Relaxed structures from a DFT study of a free-standing (010) film of 12 cation layers cut from monoclinic (P21/c) Hf0.5Zr0.5O2; Hf and Zr in alternate planes, bare

They can include metastable forms, forms that only their symmetry keeps from distorting, and reference structures, such as a clean host or a free molecule. Many lattices were held, and may come from another functional. Learned potentials proposed many of the starting structures, and made any amorphous part.

A film (12 Hf, 48 O and 12 Zr atoms), relaxed in r2SCAN+rVV10:
72
Lattice="5.1073 0 0 0.8419 5.2008 0 0 0 44.4" pbc="T T F"
O 5.508 2.564 6.995
O 3.407 5.18 6.988
Zr 1.496 1.28 8.013
Hf 4.458 3.869 8.07
O 0.852 5.174 8.819
O 2.962 2.582 8.866
O 5.51 2.686 9.631
O 3.45 5.13 9.589
Zr 4.03 1.226 10.435
Hf 1.879 3.924 10.439
O 0.63 0.567 11.329
O 3.19 2.744 11.589
O 3.178 0.22 12.082
O 0.857 3.361 12.146
Zr 1.691 1.547 12.875
Hf 4.315 3.775 13.294
O 5.03 1.799 13.895
O 2.264 0.131 14.409
O 2.74 2.759 14.375
O 5.461 4.39 14.829
Zr 3.881 1.129 15.453
Hf 2.091 4.151 15.903
O 0.508 0.859 16.515
O 3.22 2.546 16.924
O 3.648 5.123 17.046
O 0.915 3.478 17.445
Zr 1.653 1.545 18.072
Hf 4.289 3.721 18.506
O 4.995 1.789 19.097
O 2.297 0.125 19.559
O 2.718 2.748 19.635
O 5.442 4.38 20.056
Zr 3.867 1.124 20.678
Hf 2.078 4.15 21.109
O 0.524 0.878 21.701
O 3.222 2.547 22.154
O 3.644 5.126 22.25
O 0.92 3.489 22.661
Zr 1.653 1.548 23.283
Hf 4.284 3.722 23.715
O 4.995 1.789 24.304
O 2.298 0.124 24.769
O 2.716 2.747 24.846
O 5.44 4.377 25.268
Zr 3.871 1.123 25.888
Hf 2.078 4.146 26.32
O 0.521 0.872 26.912
O 3.226 2.545 27.359
O 3.641 5.125 27.48
O 0.91 3.476 27.858
Zr 1.663 1.548 28.492
Hf 4.296 3.726 28.938
O 5.005 1.793 29.527
O 2.315 0.131 30.028
O 2.682 2.75 29.997
O 5.459 4.373 30.485
Zr 3.891 1.174 31.105
Hf 2.11 4.136 31.514
O 0.476 0.772 32.199
O 3.545 2.789 32.362
O 2.77 0.1 32.806
O 1.005 3.207 33.038
Zr 1.461 1.352 33.921
Hf 4.435 3.84 33.986
O 5.093 0.093 34.749
O 2.996 2.584 34.828
O 3.394 5.173 35.53
O 5.512 2.637 35.569
Hf 1.909 3.906 36.32
Zr 4.026 1.298 36.385
O 2.943 2.62 37.412
O 0.853 5.19 37.394
